Relaxed structures from a DFT study of W at the Σ5 (310)[001] symmetric tilt grain boundary in bcc Mo

They can include metastable forms and reference structures, such as a clean host or a free molecule. Learned potentials proposed many of the starting structures, and made any amorphous part.

A slab (Mo129W), relaxed in r2SCAN with the first 15 atoms held:
130
Lattice="7.8769 4.9818 0 -7.8769 4.9818 0 0 0 37.72" pbc="T T F"
Mo -1.161 1.522 17.173
Mo 1.989 1.522 17.173
Mo -2.737 6.504 17.173
Mo 0.414 6.504 17.173
Mo 3.565 6.504 17.173
Mo -4.721 4.457 18.357
Mo -1.57 4.457 18.357
Mo 1.581 4.457 18.357
Mo 4.732 4.457 18.357
Mo 0.005 9.439 18.357
Mo -1.973 1.498 19.564
Mo 1.178 1.498 19.564
Mo -3.548 6.48 19.564
Mo -0.397 6.48 19.564
Mo 2.754 6.48 19.564
Mo -2.826 3.409 6.493
Mo 0.324 3.409 6.493
Mo 3.475 3.409 6.493
Mo -1.251 8.391 6.493
Mo 1.9 8.391 6.493
Mo -1.254 1.573 7.282
Mo 1.897 1.573 7.282
Mo -2.83 6.555 7.282
Mo 0.321 6.555 7.282
Mo 3.472 6.555 7.282
Mo -4.406 4.507 8.246
Mo -1.255 4.507 8.246
Mo 1.895 4.507 8.246
Mo 5.046 4.507 8.246
Mo 0.32 9.488 8.246
Mo -2.828 2.5 9.289
Mo 0.323 2.5 9.289
Mo 3.474 2.5 9.29
Mo -1.252 7.481 9.289
Mo 1.899 7.482 9.289
Mo -5.979 5.488 10.256
Mo -2.829 5.488 10.256
Mo 0.322 5.488 10.256
Mo 3.473 5.488 10.256
Mo 6.624 5.488 10.256
Mo -4.401 3.506 11.27
Mo -1.251 3.506 11.27
Mo 1.9 3.506 11.27
Mo 5.051 3.506 11.27
Mo 0.325 8.488 11.27
Mo 0.319 1.516 12.265
Mo -4.407 6.498 12.265
Mo -1.257 6.498 12.265
Mo 1.894 6.498 12.265
Mo 5.045 6.498 12.265
Mo -5.983 4.506 13.257
Mo -2.832 4.506 13.257
Mo 0.319 4.506 13.257
Mo 3.469 4.506 13.257
Mo 6.62 4.506 13.257
Mo -1.254 2.52 14.249
Mo 1.897 2.52 14.249
Mo -2.829 7.502 14.249
Mo 0.322 7.502 14.249
Mo 3.472 7.502 14.249
Mo 0.327 0.511 15.247
Mo -4.399 5.493 15.247
Mo -1.249 5.493 15.247
Mo 1.902 5.493 15.247
Mo 5.053 5.493 15.247
Mo -2.841 3.52 16.249
Mo 0.31 3.52 16.249
Mo 3.46 3.52 16.249
Mo -1.266 8.502 16.249
Mo 1.885 8.502 16.249
Mo -3.455 3.493 20.467
Mo -0.304 3.493 20.467
Mo 2.847 3.494 20.467
Mo -1.879 8.475 20.467
Mo 1.271 8.475 20.467
Mo -0.317 0.481 21.474
Mo -5.044 5.463 21.474
Mo -1.893 5.462 21.473
Mo 1.258 5.463 21.474
Mo 4.409 5.463 21.474
Mo -1.886 2.495 22.485
Mo 1.265 2.494 22.485
Mo -3.461 7.476 22.485
Mo -0.31 7.476 22.485
Mo 2.841 7.476 22.485
Mo -6.607 4.48 23.461
Mo -3.456 4.48 23.462
Mo -0.305 4.48 23.462
Mo 2.846 4.48 23.461
Mo 5.996 4.48 23.462
Mo -0.305 1.49 24.46
Mo -5.032 6.471 24.46
Mo -1.881 6.471 24.457
Mo 1.27 6.471 24.46
Mo 4.421 6.471 24.46
Mo -5.038 3.487 25.462
Mo -1.888 3.487 25.464
Mo 1.263 3.487 25.462
Mo 4.414 3.487 25.461
Mo -0.312 8.469 25.462
Mo -6.613 5.473 26.453
Mo -3.462 5.472 26.452
Mo -0.31 5.472 26.452
Mo 2.84 5.473 26.453
Mo 5.991 5.474 26.451
Mo -3.456 2.473 27.464
Mo -0.306 2.473 27.464
Mo 2.844 2.472 27.462
Mo -1.881 7.454 27.457
Mo 1.271 7.454 27.462
Mo -5.032 4.467 28.431
Mo -1.88 4.468 28.431
Mo 1.271 4.467 28.43
Mo 4.421 4.47 28.429
Mo -0.304 9.452 28.429
Mo -1.88 1.494 29.485
Mo 1.27 1.492 29.479
Mo -3.457 6.476 29.472
Mo -0.303 6.476 29.472
Mo 2.846 6.474 29.479
Mo -3.462 3.544 30.44
Mo -0.308 3.544 30.44
Mo 2.851 3.543 30.447
W -1.884 8.511 30.414
Mo 1.256 8.526 30.447
Mo -0.303 0.401 31.241
Mo -5.033 5.363 31.232
Mo -1.88 5.402 31.226
Mo 1.273 5.364 31.232
Mo 4.42 5.383 31.241
